Relaxed point defects in In3GaO6 (Ia-3)

Each is one defect in a periodic cell, named by the atoms that it adds and removes. Nearby atoms may have rearranged, and its site needn't be the most stable one. Unless it was free, the lattice is the bulk crystal's, which may come from another functional.

One interstitial Ga atom (Ga9In24O48, charge +3), loosely relaxed in r2SCAN:
81
Lattice="0 0 -9.9355 0 9.9355 0 9.9355 0 0" pbc="T T T"
In 2.502 7.805 -9.922
O 6.292 3.684 -9.066
O 1.312 6.207 -9.066
O 8.589 8.611 -9.081
O 3.313 1.359 -8.921
Ga 1.233 1.233 -8.712
O 5.857 6.304 -8.661
O 1.306 9.175 -8.653
O 6.207 0.874 -8.626
O 9.175 1.29 -8.633
O 1.022 3.312 -8.584
O 3.74 4.181 -8.634
O 8.679 5.784 -8.623
O 4.145 8.621 -8.646
In 4.929 2.508 -7.795
In 9.922 7.419 -7.788
In 7.072 4.966 -7.456
In 7.806 0.019 -7.437
In 2.145 4.928 -7.434
In 3.042 9.803 -7.282
In 5.01 7.409 -7.077
In 9.803 2.659 -6.9
O 1.362 1.027 -6.637
O 3.693 5.824 -6.302
O 0.875 6.292 -6.257
O 9.092 8.642 -6.26
O 6.27 9.071 -6.296
O 4.183 1.306 -6.201
O 5.826 3.639 -6.248
O 8.602 4.198 -6.216
O 8.624 1.294 -5.793
O 1.307 3.741 -5.76
O 6.301 6.233 -5.826
O 3.725 8.602 -5.743
In 2.508 2.146 -5.013
Ga 4.969 4.969 -4.971
In 2.484 7.073 -4.975
In 7.443 7.797 -4.97
Ga 5.022 -0.001 -4.926
In 7.409 2.864 -4.93
Ga 0 5.015 -4.92
Ga 9.857 9.906 -4.907
O 1.317 8.68 -4.158
O 6.305 1.279 -4.083
O 3.639 3.693 -4.116
O 8.605 6.252 -4.109
O 0.875 1.314 -3.734
O 9.071 3.645 -3.671
O 4.112 6.303 -3.707
O 5.833 8.604 -3.688
O 3.685 0.875 -3.649
O 6.233 4.114 -3.639
O 1.279 5.858 -3.637
O 8.637 9.063 -3.622
In 4.966 2.484 -2.869
In 9.931 7.437 -2.895
In 2.864 5.012 -2.533
In 7.798 4.97 -2.497
In 2.153 9.923 -2.522
In 7.045 9.93 -2.502
In 0.018 2.503 -2.136
In 4.969 7.445 -2.142
O 8.612 0.86 -1.352
O 5.784 1.319 -1.26
O 4.199 3.725 -1.34
O 1.294 4.147 -1.321
O 6.252 5.833 -1.338
O 9.062 6.318 -1.303
O 0.861 8.588 -1.331
O 3.678 9.093 -1.296
O 3.644 6.27 -0.868
O 6.315 8.639 -0.876
O 1.289 1.308 -0.768
O 8.642 3.679 -0.849
Ga 9.669 9.667 -0.273
In 2.66 3.043 -0.14
Ga 9.906 5.03 -0.082
In 7.42 2.152 -0.016
Ga 5.015 5.021 -0.007
In 7.436 7.046 -0.011
Ga 5.029 9.862 -0.033

One interstitial Ga atom (Ga9In24O48, charge +1), loosely relaxed in r2SCAN:
81
Lattice="0 0 -9.9355 0 9.9355 0 9.9355 0 0" pbc="T T T"
In 2.499 7.79 -9.922
O 6.281 3.687 -9.079
O 1.308 6.196 -9.068
O 8.57 8.608 -9.077
O 3.337 1.323 -8.949
Ga 1.205 1.209 -8.737
O 5.845 6.299 -8.67
O 1.29 9.151 -8.651
O 6.198 0.874 -8.631
O 9.148 1.291 -8.648
O 0.998 3.328 -8.615
O 3.728 4.163 -8.649
O 8.669 5.78 -8.626
O 4.136 8.611 -8.644
In 4.922 2.493 -7.804
In 9.917 7.413 -7.792
In 7.063 4.96 -7.465
In 7.79 0.019 -7.441
In 2.137 4.92 -7.448
In 3.006 9.779 -7.276
In 5.003 7.404 -7.084
In 9.779 2.663 -6.931
O 1.321 0.989 -6.598
O 5.814 3.631 -6.257
O 3.685 5.812 -6.309
O 0.863 6.28 -6.255
O 9.081 8.637 -6.265
O 6.258 9.068 -6.297
O 4.161 1.292 -6.214
O 8.592 4.207 -6.215
O 8.611 1.296 -5.802
O 1.294 3.727 -5.778
O 6.292 6.227 -5.831
O 3.726 8.591 -5.734
In 2.493 2.137 -5.018
Ga 4.959 4.959 -4.982
In 2.475 7.063 -4.982
In 7.445 7.794 -4.98
In 7.404 2.857 -4.938
Ga 9.927 5.009 -4.926
Ga 5.015 9.926 -4.932
Ga 9.878 9.913 -4.937
O 1.317 8.67 -4.161
O 6.298 1.27 -4.095
O 3.632 3.684 -4.127
O 8.595 6.249 -4.109
O 3.687 0.861 -3.66
O 0.875 1.311 -3.742
O 9.067 3.644 -3.682
O 4.109 6.294 -3.714
O 5.834 8.594 -3.693
O 6.227 4.109 -3.648
O 1.271 5.846 -3.642
O 8.641 9.065 -3.636
In 4.96 2.474 -2.878
In 9.925 7.433 -2.896
In 2.858 5.003 -2.538
In 7.793 4.962 -2.498
In 2.148 9.919 -2.526
In 7.047 9.925 -2.509
In 0.019 2.5 -2.15
In 4.96 7.446 -2.147
O 8.609 0.863 -1.369
O 4.21 3.727 -1.351
O 5.781 1.317 -1.272
O 1.295 4.14 -1.329
O 6.247 5.834 -1.348
O 9.061 6.308 -1.302
O 0.863 8.571 -1.333
O 3.674 9.081 -1.303
O 8.637 3.676 -0.86
O 3.644 6.259 -0.872
O 6.304 8.642 -0.877
O 1.293 1.295 -0.794
Ga 9.653 9.652 -0.287
In 2.666 3.009 -0.165
Ga 9.91 5.008 -0.07
In 7.415 2.149 -0.022
Ga 5.009 5.016 -0.014
In 7.43 7.047 -0.017
Ga 5.004 9.877 -0.029

One interstitial Ga atom (Ga9In24O48, charge +2, atomic moments summing to 0.7 μB), loosely relaxed in r2SCAN:
81
Lattice="0 0 -9.9355 0 9.9355 0 9.9355 0 0" pbc="T T T"
In 2.503 7.801 -9.919
O 6.29 3.689 -9.069
O 1.313 6.204 -9.065
O 8.586 8.613 -9.076
O 3.322 1.35 -8.925
Ga 1.232 1.233 -8.711
O 5.856 6.306 -8.663
O 6.205 0.876 -8.625
O 9.168 1.294 -8.636
O 1.018 3.321 -8.592
O 3.739 4.177 -8.64
O 8.677 5.785 -8.621
O 4.146 8.62 -8.644
O 1.304 9.168 -8.648
In 4.928 2.504 -7.796
In 9.925 7.42 -7.787
In 7.071 4.966 -7.458
In 7.803 0.022 -7.436
In 2.145 4.928 -7.438
In 3.031 9.792 -7.276
In 5.01 7.409 -7.077
In 9.792 2.666 -6.911
O 1.352 1.021 -6.626
O 3.693 5.822 -6.302
O 0.872 6.29 -6.253
O 9.09 8.642 -6.259
O 6.268 9.072 -6.294
O 4.178 1.302 -6.202
O 5.824 3.639 -6.248
O 8.599 4.206 -6.211
O 8.623 1.297 -5.793
O 1.303 3.739 -5.764
O 6.3 6.233 -5.826
O 3.729 8.599 -5.735
In 2.504 2.145 -5.014
Ga 4.968 4.968 -4.972
In 2.482 7.071 -4.975
In 7.447 7.798 -4.972
In 7.41 2.863 -4.93
Ga -0.001 5.015 -4.92
Ga 5.022 9.934 -4.926
Ga 9.865 9.909 -4.913
O 1.319 8.678 -4.156
O 6.305 1.277 -4.085
O 3.639 3.692 -4.118
O 8.604 6.253 -4.106
O 3.688 0.871 -3.651
O 0.877 1.314 -3.737
O 9.073 3.648 -3.673
O 4.113 6.302 -3.707
O 5.837 8.603 -3.687
O 6.233 4.114 -3.64
O 1.278 5.856 -3.636
O 8.641 9.065 -3.623
In 4.966 2.482 -2.87
In 9.931 7.438 -2.89
In 2.864 5.011 -2.532
In 7.798 4.969 -2.494
In 2.154 9.925 -2.521
In 7.05 9.931 -2.501
In 0.021 2.504 -2.139
In 4.968 7.449 -2.141
O 8.614 0.864 -1.355
O 5.785 1.32 -1.262
O 4.208 3.73 -1.343
O 1.296 4.148 -1.321
O 6.253 5.838 -1.339
O 9.064 6.317 -1.299
O 0.866 8.585 -1.328
O 3.681 9.091 -1.296
O 8.642 3.681 -0.851
O 3.648 6.268 -0.867
O 6.315 8.643 -0.874
O 1.293 1.305 -0.774
Ga 9.672 9.67 -0.27
In 2.666 3.032 -0.15
Ga 9.908 5.025 -0.075
In 7.421 2.153 -0.015
Ga 5.016 5.022 -0.007
In 7.438 7.051 -0.01
Ga 5.023 9.868 -0.03
